Relaxed surfaces of FePt3Ga4 (R3)

Miller indices refer to the conventional cell with roughly a = 6.9 Å, c = 8.4 Å. A slab's termination, or an adsorbate's site, needn't be the most stable one. Unless it was free, the lattice is the bulk crystal's, which may come from another functional.

A (10-11) slab (4 Fe, 16 Ga and 12 Pt atoms), relaxed in r2SCAN with the first 16 atoms held:
32
Lattice="6.9189 0 0 -0.0317 6.9917 0 0 0 22.5604" pbc="T T F"
Pt 3.444 1.005 9.506
Pt 6.887 4.501 9.506
Ga 2.364 3.478 9.586
Ga 5.808 6.974 9.586
Ga 5.18 2.809 10.455
Ga 1.705 6.305 10.455
Pt 0.777 1.67 10.59
Pt 4.22 5.166 10.59
Pt 5.228 0.779 11.971
Ga 2.848 1.807 12.043
Pt 1.753 4.275 11.971
Ga 6.292 5.302 12.043
Ga 6.898 2.424 12.945
Ga 3.423 5.92 12.945
Fe 0.958 0.051 13.022
Fe 4.402 3.547 13.022
Ga 2.97 2.166 7.147
Ga 6.414 5.662 7.147
Pt 5.349 1.07 7.378
Ga 0.22 2.691 7.395
Pt 1.874 4.566 7.378
Ga 3.663 6.187 7.395
Fe 1.245 0.245 8.125
Fe 4.688 3.741 8.125
Pt 3.488 1.042 14.375
Pt 0.012 4.538 14.375
Ga 2.322 3.393 14.701
Ga 5.765 6.888 14.701
Pt 0.743 1.508 15.175
Pt 4.187 5.004 15.175
Ga 5.352 2.638 15.301
Ga 1.877 6.134 15.301

A (10-11) slab (4 Fe, 16 Ga and 12 Pt atoms), relaxed in r2SCAN with the first 16 atoms held:
32
Lattice="6.9189 0 0 -0.0317 6.9917 0 0 0 22.5604" pbc="T T F"
Ga 2.97 2.166 5.897
Ga 6.414 5.662 5.897
Pt 5.349 1.07 6.128
Ga 0.22 2.691 6.145
Pt 1.874 4.566 6.128
Ga 3.663 6.187 6.145
Fe 1.245 0.245 6.875
Fe 4.688 3.741 6.875
Pt 3.444 1.005 8.256
Ga 2.364 3.478 8.336
Pt 6.887 4.501 8.256
Ga 5.808 6.974 8.336
Ga 5.18 2.809 9.205
Ga 1.705 6.305 9.205
Pt 0.777 1.67 9.34
Pt 4.22 5.166 9.34
Pt 5.313 0.778 10.76
Ga 2.867 1.825 10.778
Pt 1.838 4.273 10.76
Ga 6.311 5.321 10.778
Ga 6.876 2.617 11.581
Ga 3.4 6.113 11.581
Fe 0.958 0.063 11.748
Fe 4.401 3.559 11.748
Pt 3.533 1.153 13.139
Pt 0.058 4.649 13.139
Ga 5.83 0 13.422
Ga 2.355 3.496 13.422
Pt 0.763 1.631 13.83
Pt 4.207 5.127 13.83
Ga 5.393 2.749 13.992
Ga 1.918 6.244 13.992

A (10-11) slab with H added as an adsorbate (4 Fe, 16 Ga, 1 H and 12 Pt atoms, net moment 0.3 μB), relaxed in r2SCAN with the first 16 atoms held:
33
Lattice="6.9189 0 0 -0.0317 6.9917 0 0 0 22.5604" pbc="T T F"
Ga 2.97 2.166 5.897
Ga 6.414 5.662 5.897
Pt 5.349 1.07 6.128
Ga 0.22 2.691 6.145
Pt 1.874 4.566 6.128
Ga 3.663 6.187 6.145
Fe 1.245 0.245 6.875
Fe 4.688 3.741 6.875
Pt 3.444 1.005 8.256
Ga 2.364 3.478 8.336
Pt 6.887 4.501 8.256
Ga 5.808 6.974 8.336
Ga 5.18 2.809 9.205
Ga 1.705 6.305 9.205
Pt 0.777 1.67 9.34
Pt 4.22 5.166 9.34
Pt 5.283 0.771 10.725
Ga 6.325 5.301 10.732
Ga 2.844 1.823 10.804
Pt 1.856 4.287 10.773
Ga 3.398 6.116 11.603
Ga 0.041 2.494 11.663
Fe 0.939 0.056 11.756
Fe 4.392 3.531 11.773
Pt 3.584 1.164 13.147
Pt 0.036 4.627 13.062
Ga 5.814 6.965 13.426
Ga 2.315 3.464 13.544
Pt 4.198 5.098 13.847
Pt 0.793 1.545 14.013
Ga 5.446 2.74 14.035
Ga 1.913 6.241 14.022
H 0.965 1.678 15.601

A (10-11) slab with O added as an adsorbate (4 Fe, 16 Ga, 1 O and 12 Pt atoms, net moment 0.4 μB), relaxed in r2SCAN with the first 16 atoms held:
33
Lattice="6.9189 0 0 -0.0317 6.9917 0 0 0 22.5604" pbc="T T F"
Ga 5.352 2.638 6.009
Ga 1.877 6.134 6.009
Pt 0.743 1.508 6.135
Pt 4.187 5.004 6.135
Ga 2.322 3.393 6.609
Ga 5.765 6.888 6.609
Pt 3.488 1.042 6.935
Pt 0.012 4.538 6.935
Fe 0.958 0.051 8.288
Fe 4.402 3.547 8.288
Ga 6.898 2.424 8.365
Ga 3.423 5.92 8.365
Pt 5.228 0.779 9.34
Ga 2.848 1.807 9.268
Pt 1.753 4.275 9.34
Ga 6.292 5.302 9.268
Pt 0.739 1.598 10.724
Pt 4.222 5.077 10.696
Ga 1.76 6.267 10.992
Ga 5.274 2.764 11.076
Ga 2.402 3.377 11.622
Pt 3.473 1.039 11.721
Ga 5.814 6.848 11.661
Pt -0.001 4.533 11.832
Pt 2.46 5.25 13.291
Pt 5.885 1.644 13.415
Fe 1.668 1.312 13.587
Fe 4.999 4.82 13.785
Ga 3.54 2.853 14.131
Ga 0.278 6.384 14.096
Ga 3.91 0.176 14.167
Ga 0.606 3.525 14.187
O 6.448 4.907 15.029

A (10-11) slab (4 Fe, 16 Ga and 12 Pt atoms), relaxed in r2SCAN with the first 16 atoms held:
32
Lattice="6.9189 0 0 -0.0317 6.9917 0 0 0 22.5604" pbc="T T F"
Ga 5.352 2.638 6.009
Ga 1.877 6.134 6.009
Pt 0.743 1.508 6.135
Pt 4.187 5.004 6.135
Ga 2.322 3.393 6.609
Ga 5.765 6.888 6.609
Pt 3.488 1.042 6.935
Pt 0.012 4.538 6.935
Fe 0.958 0.051 8.288
Fe 4.402 3.547 8.288
Ga 6.898 2.424 8.365
Ga 3.423 5.92 8.365
Pt 5.228 0.779 9.34
Ga 2.848 1.807 9.268
Pt 1.753 4.275 9.34
Ga 6.292 5.302 9.268
Pt 0.768 1.61 10.698
Pt 4.213 5.105 10.698
Ga 5.241 2.732 11.042
Ga 1.766 6.227 11.045
Ga 2.444 3.408 11.643
Ga 5.888 6.903 11.642
Pt 3.422 1.007 11.744
Pt 6.867 4.501 11.745
Fe 1.517 0.693 13.509
Pt 5.602 1.574 13.506
Fe 4.961 4.189 13.508
Pt 2.126 5.068 13.51
Ga 0.597 3.048 13.931
Ga 4.04 6.546 13.929
Ga 3.252 2.489 14.141
Ga 6.693 5.986 14.141
